Relaxed structures: Y(0001) on Ti2N(111) (anti-rutile structure)

The metal film is strained to fit the substrate, and the learned potential PET-MAD placed it. DFT then relaxed the substrate's upper half and the film's two nearest planes, with the rest of the film rigid.

The strained film alone (44 Y atoms), relaxed in r2SCAN+rVV10:
44
Lattice="7.3538 5.5568 0 -8.398 11.1137 0 0 0 29.337" pbc="T T F"
Y 0.049 2.922 15.187
Y -5.083 6.944 15.233
Y 0.33 9.513 15.224
Y -6.725 10.515 15.196
Y -4.802 13.538 15.211
Y 5.519 5.435 15.318
Y 1.97 5.936 15.277
Y -1.565 6.45 15.256
Y 3.861 8.998 15.269
Y -3.205 10.013 15.259
Y -1.266 13.018 15.318
Y 1.531 1.47 17.978
Y 3.464 4.488 18.022
Y -0.073 4.981 18.004
Y -3.606 5.51 18.028
Y 5.363 7.538 18.015
Y 1.818 8.034 18.011
Y -1.712 8.546 17.998
Y -5.245 9.032 17.987
Y 0.225 11.545 18.019
Y -3.333 12.072 18.033
Y -1.399 15.106 18.028
Y -0.015 2.892 20.884
Y 5.428 5.418 20.884
Y 1.896 5.923 20.884
Y -1.637 6.429 20.884
Y -5.169 6.934 20.884
Y 3.807 8.954 20.884
Y 0.274 9.46 20.884
Y -3.259 9.965 20.884
Y -6.791 10.47 20.884
Y -1.348 12.996 20.884
Y -4.88 13.501 20.884
Y 1.703 1.545 23.726
Y 3.614 4.576 23.726
Y 0.081 5.081 23.726
Y -3.451 5.587 23.726
Y 5.524 7.607 23.726
Y 1.992 8.112 23.726
Y -1.54 8.618 23.726
Y -5.073 9.123 23.726
Y 0.37 11.649 23.726
Y -3.162 12.154 23.726
Y -1.252 15.185 23.726

The substrate's slab alone (32 N and 64 Ti atoms), relaxed in r2SCAN+rVV10:
96
Lattice="7.3538 5.5568 0 -8.398 11.1137 0 0 0 29.337" pbc="T T F"
N 1.325 1.003 5.5
N -2.874 6.56 5.5
N 2.902 6.56 5.5
N -1.297 12.117 5.5
Ti -1.248 7.767 5.558
Ti 4.528 7.767 5.558
Ti -5.447 13.324 5.558
Ti 0.329 13.324 5.558
Ti 0.097 2.614 5.78
Ti -1.684 4.924 5.756
Ti 4.093 4.924 5.756
Ti -4.102 8.171 5.78
Ti 1.674 8.171 5.78
Ti -5.883 10.481 5.756
Ti -0.106 10.481 5.756
Ti -2.525 13.728 5.78
Ti 1.266 5.348 5.913
Ti 7.042 5.348 5.913
Ti -2.933 10.905 5.913
Ti 2.843 10.905 5.913
N -1.577 3.179 6.795
N 4.2 3.179 6.795
N -5.776 8.736 6.795
N 0.001 8.736 6.795
Ti 1.385 1.049 7.737
Ti -2.813 6.606 7.737
Ti 2.963 6.606 7.737
Ti -1.236 12.163 7.737
Ti 2.548 3.717 7.915
N 1.295 5.35 7.95
N 7.071 5.35 7.95
Ti 0.072 7.018 7.94
Ti 5.849 7.018 7.94
Ti -1.651 9.274 7.915
Ti 4.126 9.274 7.915
N -2.904 10.907 7.95
N 2.872 10.907 7.95
Ti -4.127 12.575 7.94
Ti 1.65 12.575 7.94
Ti -0.073 14.831 7.915
Ti -0.355 4.132 8.15
Ti 5.421 4.132 8.15
Ti -4.554 9.689 8.15
Ti 1.222 9.689 8.15
N 2.622 1.981 9.091
N -1.577 7.538 9.091
N 4.199 7.538 9.091
N 0 13.095 9.091
Ti 1.422 5.349 10.008
Ti -2.777 10.906 10.008
Ti 2.999 10.906 10.008
Ti -1.2 16.462 10.008
Ti 0.918 2.487 10.158
N -0.259 4.174 10.229
N 5.518 4.174 10.229
Ti -3.281 8.044 10.158
Ti 2.495 8.044 10.158
N -4.458 9.731 10.229
N 1.319 9.731 10.229
Ti -1.704 13.601 10.158
Ti -1.465 5.869 10.333
Ti 4.311 5.869 10.333
Ti -5.664 11.426 10.333
Ti 0.112 11.426 10.333
Ti -1.979 3.015 10.402
Ti 3.797 3.015 10.402
Ti -6.178 8.572 10.402
Ti -0.402 8.572 10.402
N 0.916 0.872 11.377
N -3.283 6.428 11.377
N 2.494 6.428 11.377
N -1.705 11.985 11.377
Ti -0.898 1.288 12.313
Ti -0.188 4.096 12.278
Ti -5.097 6.845 12.313
Ti 0.68 6.845 12.313
Ti -4.387 9.653 12.278
Ti 1.39 9.653 12.278
Ti -3.519 12.402 12.313
Ti -2.809 15.21 12.278
Ti -2.886 4.781 12.496
Ti 2.89 4.781 12.496
Ti -7.085 10.338 12.496
Ti -1.309 10.338 12.496
Ti 2.164 1.948 12.594
N -1.899 3.03 12.611
N 3.877 3.03 12.611
Ti -2.035 7.505 12.594
Ti 3.741 7.505 12.594
N -6.098 8.586 12.611
N -0.322 8.586 12.611
Ti -0.458 13.062 12.594
N -1.055 5.795 12.672
N 4.721 5.795 12.672
N -5.254 11.352 12.672
N 0.522 11.352 12.672

The strained film alone (44 Y atoms), relaxed in r2SCAN+rVV10:
44
Lattice="7.3538 5.5568 0 -8.398 11.1137 0 0 0 29.337" pbc="T T F"
Y 0.344 2.634 15.005
Y 5.787 5.16 15.005
Y 2.255 5.665 15.005
Y -1.278 6.17 15.005
Y -4.81 6.675 15.005
Y 4.165 8.696 15.005
Y 0.633 9.201 15.005
Y -2.9 9.706 15.005
Y -6.432 10.211 15.005
Y -0.989 12.737 15.005
Y -4.521 13.242 15.005
Y 3.746 4.21 17.774
Y 0.213 4.715 17.774
Y -3.319 5.221 17.774
Y 5.656 7.241 17.774
Y 2.124 7.746 17.774
Y -1.409 8.252 17.774
Y -4.941 8.757 17.774
Y 0.502 11.283 17.774
Y -3.03 11.788 17.774
Y -6.563 12.293 17.774
Y -1.12 14.819 17.774
Y 0.259 2.601 20.649
Y 5.702 5.126 20.649
Y 2.17 5.631 20.649
Y -1.363 6.137 20.649
Y -4.896 6.642 20.649
Y 4.08 8.662 20.649
Y 0.548 9.168 20.649
Y -2.985 9.673 20.649
Y -6.517 10.178 20.649
Y -1.074 12.704 20.649
Y -4.607 13.209 20.649
Y 3.888 4.284 23.491
Y 0.355 4.79 23.491
Y -3.177 5.295 23.491
Y 5.798 7.315 23.491
Y 2.266 7.821 23.491
Y -1.267 8.326 23.491
Y -4.799 8.831 23.491
Y 0.644 11.357 23.491
Y -2.889 11.862 23.491
Y -6.421 12.367 23.491
Y -0.978 14.893 23.491
